Relaxed structures from a DFT study of an adlayer of CH3C on Al-terminated γ-TiAl(110)

They can include metastable forms and reference structures, such as a clean host or a free molecule. Learned potentials proposed many of the starting structures, and made any amorphous part.

A slab (Al48C12H18Ti36), relaxed in rev-vdW-DF2 with the first 48 atoms held:
114
Lattice="12.1905 0 0 -4.0635 11.2331 0 0 0 25" pbc="T T F"
Al 0 1.404 6
Al 4.064 1.404 6
Al 8.127 1.404 6
Al 0 4.212 6
Al 4.064 4.212 6
Al 8.127 4.212 6
Al 0 7.021 6
Al 4.064 7.021 6
Al 8.127 7.021 6
Al 0 9.829 6
Al 4.064 9.829 6
Al 8.127 9.829 6
Ti 2.032 0 7.404
Ti 6.095 0 7.404
Ti 10.159 0 7.404
Ti 2.032 2.808 7.404
Ti 6.095 2.808 7.404
Ti 10.159 2.808 7.404
Ti -2.032 5.617 7.404
Ti 2.032 5.617 7.404
Ti 6.095 5.617 7.404
Ti -2.032 8.425 7.404
Ti 2.032 8.425 7.404
Ti 6.095 8.425 7.404
Al 0 1.404 8.808
Al 4.064 1.404 8.808
Al 8.127 1.404 8.808
Al 0 4.212 8.808
Al 4.064 4.212 8.808
Al 8.127 4.212 8.808
Al 0 7.021 8.808
Al 4.064 7.021 8.808
Al 8.127 7.021 8.808
Al 0 9.829 8.808
Al 4.064 9.829 8.808
Al 8.127 9.829 8.808
Ti 2.032 0 10.212
Ti 6.095 0 10.212
Ti 10.159 0 10.212
Ti 2.032 2.808 10.212
Ti 6.095 2.808 10.212
Ti 10.159 2.808 10.212
Ti -2.032 5.617 10.212
Ti 2.032 5.617 10.212
Ti 6.095 5.617 10.212
Ti -2.032 8.425 10.212
Ti 2.032 8.425 10.212
Ti 6.095 8.425 10.212
Al -0.007 1.367 11.593
Al 4.069 1.414 11.62
Al 0.012 4.237 11.589
Al 4.055 4.188 11.637
Al 8.123 4.194 11.646
Al 4.056 6.983 11.593
Al 8.132 7.031 11.62
Al -0.004 9.81 11.647
Al 8.119 9.804 11.637
Al 4.075 9.854 11.589
Al 8.128 1.417 11.676
Al 0.001 7.033 11.676
Ti 10.284 2.851 13.037
Ti 2.157 8.468 13.037
Ti 2.037 0 13.064
Ti 1.926 2.744 13.078
Ti 2.012 5.604 13.053
Ti 6.101 5.616 13.064
Ti 10.121 5.596 13.131
Ti 5.99 8.361 13.078
Ti 1.995 11.213 13.131
Ti 6.075 11.22 13.053
Ti 6.161 2.795 13.272
Ti -1.966 8.412 13.272
Al -0.057 1.317 14.339
Al 4.012 1.438 14.329
Al 0.056 4.238 14.345
Al 3.967 4.188 14.301
Al 4.006 6.933 14.339
Al 8.076 7.054 14.329
Al 8.03 9.805 14.301
Al 4.12 9.854 14.345
Al 8.357 1.356 14.441
Al 8.183 4.249 14.404
Al 0.23 6.973 14.441
Al 0.056 9.866 14.404
C 1.986 1.263 14.733
C 10.215 4.194 14.746
C 6.049 6.88 14.733
C 2.089 9.81 14.746
C 7.042 2.714 15.119
C -1.085 8.331 15.12
C 1.98 1.334 16.274
C 10.297 4.089 16.287
C 6.046 6.951 16.274
C 2.173 9.706 16.287
C 6.632 2.716 16.587
C -1.495 8.335 16.587
H 1.125 0.778 16.717
H 2.881 0.865 16.723
H 1.932 2.37 16.653
H 10.065 3.071 16.65
H -0.886 4.336 16.691
H 5.198 6.388 16.718
H 6.952 6.49 16.721
H 5.991 7.987 16.653
H 1.933 8.69 16.651
H 3.184 9.943 16.688
H 6.099 1.78 16.842
H 5.929 3.543 16.803
H 9.616 4.8 16.798
H -2.025 7.399 16.845
H -2.199 9.161 16.802
H 1.5 10.423 16.798
H 7.473 2.807 17.296
H -0.653 8.429 17.296

A slab (Al48C16H24Ti36), relaxed in rev-vdW-DF2 with the first 48 atoms held:
124
Lattice="12.1905 0 0 -4.0635 11.2331 0 0 0 25" pbc="T T F"
Al 0 1.404 6
Al 4.064 1.404 6
Al 8.127 1.404 6
Al 0 4.212 6
Al 4.064 4.212 6
Al 8.127 4.212 6
Al 0 7.021 6
Al 4.064 7.021 6
Al 8.127 7.021 6
Al 0 9.829 6
Al 4.064 9.829 6
Al 8.127 9.829 6
Ti 2.032 0 7.404
Ti 6.095 0 7.404
Ti 10.159 0 7.404
Ti 2.032 2.808 7.404
Ti 6.095 2.808 7.404
Ti 10.159 2.808 7.404
Ti -2.032 5.617 7.404
Ti 2.032 5.617 7.404
Ti 6.095 5.617 7.404
Ti -2.032 8.425 7.404
Ti 2.032 8.425 7.404
Ti 6.095 8.425 7.404
Al 0 1.404 8.808
Al 4.064 1.404 8.808
Al 8.127 1.404 8.808
Al 0 4.212 8.808
Al 4.064 4.212 8.808
Al 8.127 4.212 8.808
Al 0 7.021 8.808
Al 4.064 7.021 8.808
Al 8.127 7.021 8.808
Al 0 9.829 8.808
Al 4.064 9.829 8.808
Al 8.127 9.829 8.808
Ti 2.032 0 10.212
Ti 6.095 0 10.212
Ti 10.159 0 10.212
Ti 2.032 2.808 10.212
Ti 6.095 2.808 10.212
Ti 10.159 2.808 10.212
Ti -2.032 5.617 10.212
Ti 2.032 5.617 10.212
Ti 6.095 5.617 10.212
Ti -2.032 8.425 10.212
Ti 2.032 8.425 10.212
Ti 6.095 8.425 10.212
Al 4.045 1.381 11.601
Al 8.136 1.436 11.628
Al -0.019 4.189 11.601
Al 4.072 4.245 11.628
Al 8.108 6.998 11.601
Al 0.009 7.053 11.628
Al 4.045 9.806 11.601
Al 8.136 9.861 11.629
Al 0.012 1.408 11.679
Al 8.139 4.216 11.678
Al 4.075 7.025 11.679
Al 0.012 9.833 11.679
Ti 6.035 2.769 13.009
Ti 1.972 5.577 13.009
Ti -2.092 8.385 13.01
Ti 6.035 11.193 13.01
Ti 6.159 0.049 13.078
Ti 2.096 2.857 13.077
Ti -1.967 5.665 13.077
Ti 6.16 8.473 13.078
Ti 10.117 2.806 13.239
Ti 6.054 5.615 13.239
Ti 1.99 8.423 13.239
Ti -2.073 11.231 13.239
Al 4.069 1.388 14.317
Al 0.005 4.196 14.317
Al 8.132 7.004 14.317
Al 4.068 9.813 14.317
Al 8.085 1.365 14.407
Al -0.098 1.451 14.397
Al 4.023 4.174 14.407
Al 8.028 4.259 14.396
Al -0.042 6.982 14.407
Al 3.963 7.067 14.397
Al 8.085 9.79 14.408
Al -0.099 9.876 14.397
C 6.075 1.598 14.738
C 2.012 4.407 14.738
C -2.053 7.214 14.738
C 6.074 10.024 14.739
C 1.142 0.033 15.115
C 9.269 2.842 15.115
C 5.205 5.653 15.115
C 1.142 8.459 15.115
C 5.997 1.592 16.281
C 1.933 4.398 16.281
C -2.131 7.206 16.281
C 5.998 10.017 16.282
C 1.572 0.054 16.574
C 9.698 2.864 16.574
C 5.635 5.673 16.574
C 1.571 8.478 16.574
H 6.255 0.614 16.725
H 4.982 1.841 16.665
H 6.664 2.356 16.725
H 2.187 3.417 16.722
H 0.92 4.651 16.666
H 2.604 5.157 16.727
H -1.875 6.226 16.723
H 9.045 7.456 16.665
H -1.463 7.968 16.727
H 6.244 9.035 16.724
H 4.987 10.279 16.667
H 6.675 10.772 16.727
H 2.17 0.96 16.794
H 10.354 2.001 16.809
H 10.296 3.77 16.794
H 6.294 4.813 16.807
H 6.229 6.581 16.795
H 2.227 7.616 16.807
H 2.168 9.385 16.796
H -1.836 10.424 16.807
H 0.742 0.036 17.302
H 8.867 2.846 17.301
H 4.804 5.651 17.302
H 0.74 8.459 17.301

A slab (Al48C16H24Ti36), relaxed in rev-vdW-DF2 with the first 48 atoms held:
124
Lattice="12.1905 0 0 -4.0635 11.2331 0 0 0 25" pbc="T T F"
Al 0 1.404 6
Al 4.064 1.404 6
Al 8.127 1.404 6
Al 0 4.212 6
Al 4.064 4.212 6
Al 8.127 4.212 6
Al 0 7.021 6
Al 4.064 7.021 6
Al 8.127 7.021 6
Al 0 9.829 6
Al 4.064 9.829 6
Al 8.127 9.829 6
Ti 2.032 0 7.404
Ti 6.095 0 7.404
Ti 10.159 0 7.404
Ti 2.032 2.808 7.404
Ti 6.095 2.808 7.404
Ti 10.159 2.808 7.404
Ti -2.032 5.617 7.404
Ti 2.032 5.617 7.404
Ti 6.095 5.617 7.404
Ti -2.032 8.425 7.404
Ti 2.032 8.425 7.404
Ti 6.095 8.425 7.404
Al 0 1.404 8.808
Al 4.064 1.404 8.808
Al 8.127 1.404 8.808
Al 0 4.212 8.808
Al 4.064 4.212 8.808
Al 8.127 4.212 8.808
Al 0 7.021 8.808
Al 4.064 7.021 8.808
Al 8.127 7.021 8.808
Al 0 9.829 8.808
Al 4.064 9.829 8.808
Al 8.127 9.829 8.808
Ti 2.032 0 10.212
Ti 6.095 0 10.212
Ti 10.159 0 10.212
Ti 2.032 2.808 10.212
Ti 6.095 2.808 10.212
Ti 10.159 2.808 10.212
Ti -2.032 5.617 10.212
Ti 2.032 5.617 10.212
Ti 6.095 5.617 10.212
Ti -2.032 8.425 10.212
Ti 2.032 8.425 10.212
Ti 6.095 8.425 10.212
Al 0.005 1.439 11.592
Al 8.137 1.357 11.613
Al -0.006 4.215 11.639
Al 8.137 4.227 11.594
Al 0 7.023 11.62
Al 4.066 7.012 11.61
Al 8.123 7.014 11.607
Al 0.001 9.837 11.623
Al 4.072 9.839 11.643
Al 8.14 9.803 11.577
Al 4.059 1.414 11.68
Al 4.05 4.185 11.657
Ti 10.258 0.017 13.028
Ti 6.173 2.83 13.034
Ti 10.085 2.815 13.146
Ti 10.135 5.577 13.135
Ti 2.016 5.661 13.105
Ti -2.043 8.447 13.097
Ti 2.037 8.399 13.119
Ti 6.11 8.363 13.074
Ti -2.123 11.212 13.081
Ti 2.047 2.803 13.235
Ti 6.09 5.622 13.158
Ti 2.082 11.206 13.2
Al -0.035 1.429 14.307
Al 8.11 4.192 14.297
Al -0.001 7.048 14.336
Al 4.075 7.005 14.293
Al 8.138 7.026 14.323
Al 8.11 9.801 14.293
Al -0.039 9.856 14.322
Al 8.14 1.338 14.365
Al 4.201 1.357 14.413
Al -0.029 4.217 14.36
Al 4.093 4.179 14.414
Al 4.289 9.783 14.384
C -2.062 9.948 14.749
C 10.132 1.066 14.762
C 6.087 3.725 14.829
C 10.123 4.362 14.809
C 6.119 7.047 14.786
C 2.05 7.123 14.781
C 2.892 2.669 15.122
C 2.913 11.025 15.087
C 10.258 1.017 16.297
C 10.111 4.418 16.347
C 2.049 7.049 16.32
C 6.087 7.179 16.319
C -2.096 9.891 16.289
C 6.208 3.664 16.356
C 2.446 11.014 16.534
C 2.387 2.696 16.555
H 6.008 8.234 16.64
H 5.762 0.575 16.73
H 11.278 1.266 16.669
H 7.102 3.081 16.672
H 1.652 3.513 16.709
H 10.171 5.464 16.702
H 2.137 6.016 16.699
H -2.004 8.861 16.676
H -3.036 10.311 16.711
H -1.286 10.494 16.748
H 5.984 11.227 16.664
H 9.586 1.709 16.832
H 1.861 1.754 16.803
H 5.349 3.132 16.806
H -1.236 3.87 16.811
H 9.203 3.976 16.806
H 6.272 4.646 16.85
H 5.241 6.632 16.786
H 6.997 6.772 16.807
H 1.121 7.472 16.762
H 2.87 7.642 16.773
H 1.944 10.057 16.773
H 3.177 2.822 17.318
H 3.258 11.14 17.274

A slab (Al48C16H24Ti36), relaxed in rev-vdW-DF2 with the first 48 atoms held:
124
Lattice="12.1905 0 0 -4.0635 11.2331 0 0 0 25" pbc="T T F"
Al 0 1.404 6
Al 4.064 1.404 6
Al 8.127 1.404 6
Al 0 4.212 6
Al 4.064 4.212 6
Al 8.127 4.212 6
Al 0 7.021 6
Al 4.064 7.021 6
Al 8.127 7.021 6
Al 0 9.829 6
Al 4.064 9.829 6
Al 8.127 9.829 6
Ti 2.032 0 7.404
Ti 6.095 0 7.404
Ti 10.159 0 7.404
Ti 2.032 2.808 7.404
Ti 6.095 2.808 7.404
Ti 10.159 2.808 7.404
Ti -2.032 5.617 7.404
Ti 2.032 5.617 7.404
Ti 6.095 5.617 7.404
Ti -2.032 8.425 7.404
Ti 2.032 8.425 7.404
Ti 6.095 8.425 7.404
Al 0 1.404 8.808
Al 4.064 1.404 8.808
Al 8.127 1.404 8.808
Al 0 4.212 8.808
Al 4.064 4.212 8.808
Al 8.127 4.212 8.808
Al 0 7.021 8.808
Al 4.064 7.021 8.808
Al 8.127 7.021 8.808
Al 0 9.829 8.808
Al 4.064 9.829 8.808
Al 8.127 9.829 8.808
Ti 2.032 0 10.212
Ti 6.095 0 10.212
Ti 10.159 0 10.212
Ti 2.032 2.808 10.212
Ti 6.095 2.808 10.212
Ti 10.159 2.808 10.212
Ti -2.032 5.617 10.212
Ti 2.032 5.617 10.212
Ti 6.095 5.617 10.212
Ti -2.032 8.425 10.212
Ti 2.032 8.425 10.212
Ti 6.095 8.425 10.212
Al 4.056 1.373 11.596
Al 8.123 1.441 11.638
Al 0 4.181 11.604
Al 4.069 4.247 11.594
Al 4.069 7.026 11.639
Al 8.11 6.991 11.626
Al 0.026 7.05 11.616
Al 4.041 9.807 11.596
Al 8.139 9.865 11.623
Al 0 1.407 11.682
Al 8.136 4.218 11.711
Al 0.003 9.827 11.669
Ti 2.006 5.576 13.023
Ti -2.106 8.392 13.005
Ti 6.131 8.474 13.034
Ti 6.028 11.199 13.004
Ti 6.151 0.035 13.075
Ti 5.987 2.774 13.056
Ti 2.126 2.85 13.069
Ti -1.928 5.684 13.055
Ti 1.993 0.002 13.233
Ti 6.153 5.628 13.24
Ti 1.982 8.427 13.215
Ti 10.099 2.797 13.267
Al 4.066 1.372 14.312
Al 0.028 4.182 14.306
Al 4.052 4.273 14.309
Al 4.062 7.041 14.303
Al 4.073 9.786 14.313
Al 8.057 1.328 14.42
Al -0.135 1.466 14.415
Al -0.016 6.953 14.378
Al 8.15 7.092 14.41
Al 8.096 9.823 14.403
Al -0.103 9.862 14.376
Al 8.203 4.243 14.486
C 2.034 4.088 14.743
C 6.085 10.079 14.732
C 6.066 1.615 14.767
C -2.044 6.832 14.762
C 1.128 0.111 15.114
C 6.941 5.617 15.141
C 1.146 8.445 15.087
C 9.305 2.704 15.165
C 5.968 1.575 16.308
C 2.077 4.186 16.282
C -1.976 6.961 16.302
C 5.999 10.006 16.273
C 1.603 0.097 16.559
C 9.724 2.711 16.627
H 2.014 5.225 16.649
C 6.457 5.665 16.582
H -1.899 8.008 16.645
C 1.528 8.46 16.557
H 6.226 0.59 16.736
H 4.947 1.81 16.685
H 3.008 3.752 16.71
H -1.113 6.41 16.734
H 5.772 6.521 16.747
H 6.161 8.99 16.671
H 5.011 10.34 16.664
H -1.745 10.503 16.744
H 2.148 1.031 16.799
H 6.627 2.331 16.776
H 1.253 3.616 16.759
H 10.366 3.586 16.848
H 5.871 4.758 16.826
H 9.326 6.524 16.797
H 2.204 7.615 16.798
H 2.088 9.382 16.807
H 6.736 10.678 16.753
H 10.332 1.817 16.87
H 0.796 0.003 17.308
H 8.887 2.734 17.346
H 7.259 5.735 17.338
H 0.674 8.406 17.256

A slab (Al48C16H24Ti36), relaxed in rev-vdW-DF2 with the first 48 atoms held:
124
Lattice="12.1905 0 0 -4.0635 11.2331 0 0 0 25" pbc="T T F"
Al 0 1.404 6
Al 4.064 1.404 6
Al 8.127 1.404 6
Al 0 4.212 6
Al 4.064 4.212 6
Al 8.127 4.212 6
Al 0 7.021 6
Al 4.064 7.021 6
Al 8.127 7.021 6
Al 0 9.829 6
Al 4.064 9.829 6
Al 8.127 9.829 6
Ti 2.032 0 7.404
Ti 6.095 0 7.404
Ti 10.159 0 7.404
Ti 2.032 2.808 7.404
Ti 6.095 2.808 7.404
Ti 10.159 2.808 7.404
Ti -2.032 5.617 7.404
Ti 2.032 5.617 7.404
Ti 6.095 5.617 7.404
Ti -2.032 8.425 7.404
Ti 2.032 8.425 7.404
Ti 6.095 8.425 7.404
Al 0 1.404 8.808
Al 4.064 1.404 8.808
Al 8.127 1.404 8.808
Al 0 4.212 8.808
Al 4.064 4.212 8.808
Al 8.127 4.212 8.808
Al 0 7.021 8.808
Al 4.064 7.021 8.808
Al 8.127 7.021 8.808
Al 0 9.829 8.808
Al 4.064 9.829 8.808
Al 8.127 9.829 8.808
Ti 2.032 0 10.212
Ti 6.095 0 10.212
Ti 10.159 0 10.212
Ti 2.032 2.808 10.212
Ti 6.095 2.808 10.212
Ti 10.159 2.808 10.212
Ti -2.032 5.617 10.212
Ti 2.032 5.617 10.212
Ti 6.095 5.617 10.212
Ti -2.032 8.425 10.212
Ti 2.032 8.425 10.212
Ti 6.095 8.425 10.212
Al 0 1.404 11.614
Al 4.074 1.42 11.633
Al 8.116 1.388 11.633
Al -0.01 4.226 11.61
Al 8.138 4.183 11.592
Al -0.007 6.988 11.583
Al 8.134 7.054 11.583
Al 8.137 9.816 11.61
Al -0.011 9.859 11.592
Al 4.06 4.223 11.663
Al 4.064 7.021 11.711
Al 4.067 9.818 11.663
Ti 6.203 5.577 13.031
Ti 1.924 8.465 13.032
Ti 2.028 0.027 13.132
Ti 10.209 0.045 13.109
Ti 1.982 2.764 13.109
Ti 6.104 2.824 13.141
Ti 10.163 2.782 13.132
Ti 10.101 5.577 13.057
Ti -1.974 8.465 13.057
Ti 2.024 11.219 13.141
Ti 2.073 5.611 13.241
Ti 6.055 8.432 13.24
Al 0 1.404 14.329
Al -0.045 4.242 14.311
Al 8.137 4.188 14.281
Al -0.035 6.986 14.258
Al 8.162 7.056 14.258
Al 8.172 9.8 14.311
Al -0.01 9.854 14.282
Al 4.09 1.419 14.374
Al 8.101 1.39 14.374
Al 4.152 4.164 14.439
Al 3.975 9.879 14.44
Al 4.064 7.021 14.51
C 10.146 1.071 14.838
C 2.044 1.737 14.838
C 10.127 4.387 14.772
C 6.148 4.556 14.796
C 1.979 9.487 14.796
C -2 9.653 14.772
C 2.888 5.549 15.149
C 5.24 8.495 15.149
C 6.233 4.535 16.334
C 10.13 4.522 16.307
C -2.003 9.52 16.308
C 1.894 9.507 16.334
C 10.188 1.052 16.37
C 2.003 1.756 16.369
C 2.347 5.532 16.571
H 10.065 5.584 16.607
H -1.945 8.458 16.609
C 5.781 8.511 16.57
H 1.685 4.659 16.735
H 7.12 5.088 16.71
H 1.007 8.954 16.71
H 6.447 9.382 16.731
H 9.367 0.437 16.79
H 11.12 0.582 16.753
H 2.086 0.765 16.837
H 10.116 2.044 16.837
H 1.066 2.216 16.753
H 2.816 2.381 16.789
H 6.276 3.515 16.754
H 9.291 3.994 16.805
H -1.144 4.117 16.783
H 5.365 5.043 16.796
H 1.721 6.424 16.763
H 6.404 7.617 16.764
H 2.763 9 16.796
H -2.918 9.93 16.782
H -1.162 10.044 16.805
H 1.851 10.528 16.754
H 3.122 5.505 17.359
H 5.008 8.544 17.359

A slab (Al48C20H30Ti36), relaxed in rev-vdW-DF2 with the first 48 atoms held:
134
Lattice="12.1905 0 0 -4.0635 11.2331 0 0 0 25" pbc="T T F"
Al 0 1.404 6
Al 4.064 1.404 6
Al 8.127 1.404 6
Al 0 4.212 6
Al 4.064 4.212 6
Al 8.127 4.212 6
Al 0 7.021 6
Al 4.064 7.021 6
Al 8.127 7.021 6
Al 0 9.829 6
Al 4.064 9.829 6
Al 8.127 9.829 6
Ti 2.032 0 7.404
Ti 6.095 0 7.404
Ti 10.159 0 7.404
Ti 2.032 2.808 7.404
Ti 6.095 2.808 7.404
Ti 10.159 2.808 7.404
Ti -2.032 5.617 7.404
Ti 2.032 5.617 7.404
Ti 6.095 5.617 7.404
Ti -2.032 8.425 7.404
Ti 2.032 8.425 7.404
Ti 6.095 8.425 7.404
Al 0 1.404 8.808
Al 4.064 1.404 8.808
Al 8.127 1.404 8.808
Al 0 4.212 8.808
Al 4.064 4.212 8.808
Al 8.127 4.212 8.808
Al 0 7.021 8.808
Al 4.064 7.021 8.808
Al 8.127 7.021 8.808
Al 0 9.829 8.808
Al 4.064 9.829 8.808
Al 8.127 9.829 8.808
Ti 2.032 0 10.212
Ti 6.095 0 10.212
Ti 10.159 0 10.212
Ti 2.032 2.808 10.212
Ti 6.095 2.808 10.212
Ti 10.159 2.808 10.212
Ti -2.032 5.617 10.212
Ti 2.032 5.617 10.212
Ti 6.095 5.617 10.212
Ti -2.032 8.425 10.212
Ti 2.032 8.425 10.212
Ti 6.095 8.425 10.212
Al 4.048 1.386 11.598
Al -0.014 4.224 11.649
Al 4.059 4.208 11.563
Al 8.134 6.997 11.585
Al 4.068 7.059 11.606
Al 8.127 9.848 11.609
Al -0.013 1.409 11.668
Al 8.133 1.399 11.674
Al 8.137 4.206 11.654
Al 0.008 7.009 11.652
Al 0.015 9.81 11.663
Al 4.073 9.852 11.703
Ti 6.027 2.864 13.02
Ti 2.097 5.564 13.003
Ti 6.152 8.383 12.997
Ti 2.036 0.032 13.062
Ti 2.064 2.811 13.102
Ti 6.029 5.618 13.094
Ti -2.08 8.457 13.098
Ti 5.97 0.027 13.151
Ti 10.098 2.812 13.158
Ti -1.973 5.643 13.183
Ti 2.106 8.419 13.172
Ti 6.239 11.215 13.304
Al 4.031 1.455 14.331
Al 4.043 4.231 14.277
Al 8.1 6.942 14.275
Al 8.184 9.711 14.34
Al 8.005 1.367 14.383
Al 0.027 4.219 14.418
Al 8.053 4.23 14.402
Al 0.19 7.038 14.374
Al 4.12 7.014 14.357
Al 0.049 1.481 14.466
Al 0.006 9.722 14.475
Al 4.146 9.897 14.458
C 6.114 7.323 14.747
C 2.063 1.237 14.779
C 6.053 3.822 14.796
C 2.029 4.683 14.806
C -2.021 9.431 14.849
C 5.228 0.025 15.084
C 9.267 2.774 15.053
C -1.155 5.75 15.074
C 2.945 8.439 15.1
C 7.049 11.136 15.163
C 2.246 1.284 16.314
C 5.971 3.872 16.329
C 2.049 4.705 16.34
C 6.116 7.379 16.29
C -2.154 9.393 16.38
C 5.779 0.248 16.483
C 9.694 2.733 16.515
C -1.592 5.855 16.529
C 2.406 8.292 16.512
H 6.164 1.278 16.594
H 10.791 2.88 16.63
H 6.01 8.418 16.639
H 2.853 0.44 16.675
H 2.761 2.195 16.66
H 5.054 3.379 16.719
H 5.984 4.889 16.744
H 1.326 5.449 16.723
H 9.525 5.608 16.661
H 7.043 6.976 16.75
H 2.01 7.279 16.687
H -2.742 8.506 16.682
H 1.549 8.971 16.689
H 2.585 10.824 16.682
C 6.848 10.961 16.669
H 6.814 3.328 16.797
H 1.776 3.752 16.814
H 3.034 5.003 16.76
H 5.289 6.812 16.759
H -2.655 10.266 16.818
H 1.294 1.254 16.883
H -1.451 6.873 16.925
H -1.182 9.296 16.902
H 5.769 10.903 16.916
H 9.45 1.773 16.991
H 9.211 3.506 17.134
H 7.308 10.045 17.078
H -1.03 5.188 17.206
H 5.056 0.081 17.304
H 11.325 0.556 17.268
H 3.147 8.494 17.309

A slab (Al48C20H30Ti36), relaxed in rev-vdW-DF2 with the first 48 atoms held:
134
Lattice="12.1905 0 0 -4.0635 11.2331 0 0 0 25" pbc="T T F"
Al 0 1.404 6
Al 4.064 1.404 6
Al 8.127 1.404 6
Al 0 4.212 6
Al 4.064 4.212 6
Al 8.127 4.212 6
Al 0 7.021 6
Al 4.064 7.021 6
Al 8.127 7.021 6
Al 0 9.829 6
Al 4.064 9.829 6
Al 8.127 9.829 6
Ti 2.032 0 7.404
Ti 6.095 0 7.404
Ti 10.159 0 7.404
Ti 2.032 2.808 7.404
Ti 6.095 2.808 7.404
Ti 10.159 2.808 7.404
Ti -2.032 5.617 7.404
Ti 2.032 5.617 7.404
Ti 6.095 5.617 7.404
Ti -2.032 8.425 7.404
Ti 2.032 8.425 7.404
Ti 6.095 8.425 7.404
Al 0 1.404 8.808
Al 4.064 1.404 8.808
Al 8.127 1.404 8.808
Al 0 4.212 8.808
Al 4.064 4.212 8.808
Al 8.127 4.212 8.808
Al 0 7.021 8.808
Al 4.064 7.021 8.808
Al 8.127 7.021 8.808
Al 0 9.829 8.808
Al 4.064 9.829 8.808
Al 8.127 9.829 8.808
Ti 2.032 0 10.212
Ti 6.095 0 10.212
Ti 10.159 0 10.212
Ti 2.032 2.808 10.212
Ti 6.095 2.808 10.212
Ti 10.159 2.808 10.212
Ti -2.032 5.617 10.212
Ti 2.032 5.617 10.212
Ti 6.095 5.617 10.212
Ti -2.032 8.425 10.212
Ti 2.032 8.425 10.212
Ti 6.095 8.425 10.212
Al 4.038 1.407 11.587
Al 4.072 4.215 11.561
Al 8.132 6.993 11.571
Al 4.069 7.068 11.609
Al -0.001 9.797 11.578
Al 8.145 9.866 11.626
Al -0.008 1.412 11.691
Al 8.144 1.399 11.675
Al -0.024 4.212 11.677
Al 8.115 4.194 11.67
Al 0.011 7.005 11.651
Al 4.084 9.853 11.694
Ti 2.082 5.57 12.996
Ti 6.167 8.395 12.984
Ti 5.99 0.064 13.08
Ti 5.993 2.849 13.103
Ti -1.994 5.635 13.134
Ti 6.025 5.617 13.097
Ti -2.072 8.417 13.051
Ti -1.936 11.214 13.105
Ti 2.082 2.775 13.156
Ti 10.068 2.819 13.248
Ti 2.102 8.453 13.174
Ti 6.249 11.21 13.366
Al 4.028 4.282 14.24
Al 0.043 9.746 14.248
Al 4.06 1.385 14.306
Al 8.104 6.972 14.269
Al 8.065 1.27 14.401
Al 8.014 4.267 14.423
Al 0.207 7.037 14.385
Al 4.117 7.052 14.368
Al 8.25 9.711 14.369
Al 0.054 1.555 14.457
Al -0.007 4.271 14.48
Al 4.222 9.837 14.458
C 2.101 1.564 14.846
C 5.998 4.072 14.803
C 1.999 4.808 14.831
C 6.109 7.455 14.76
C -1.935 9.576 14.77
C 6.038 0.938 14.869
C 9.179 2.782 15.111
C -1.207 5.833 15.062
C 2.926 8.477 15.111
C 7.166 11.19 15.182
C 5.847 4.162 16.333
C 2.215 4.878 16.344
C 6.219 7.511 16.296
C -1.742 9.435 16.294
C 6.093 0.906 16.397
C 2.02 1.513 16.378
C -1.83 5.9 16.446
C 2.339 8.464 16.512
H -1.115 8.556 16.534
C 9.486 2.662 16.6
H 9.575 5.136 16.576
H 2.985 5.639 16.596
H -2.337 6.87 16.601
H 6.569 8.506 16.616
H 6.759 0.085 16.73
H 5.111 3.431 16.724
H 5.513 5.152 16.674
H 6.924 6.773 16.724
H 1.674 7.59 16.672
H 1.694 9.347 16.683
C 7.088 11.066 16.705
H 1.639 0.558 16.762
H 1.338 2.295 16.771
H 10.518 3.002 16.832
H 2.549 3.933 16.801
H 5.256 7.346 16.816
H -1.246 10.299 16.766
H 5.109 0.701 16.869
H 9.409 1.621 16.948
H 2.993 1.685 16.887
H 6.48 1.825 16.858
H 6.787 3.955 16.881
H 1.301 5.182 16.887
H -2.686 9.275 16.854
H 6.071 10.751 17.011
H 7.785 10.328 17.142
H 11.366 0.776 17.233
H 8.809 3.241 17.253
H -1.114 5.775 17.281
H 3.091 8.452 17.324
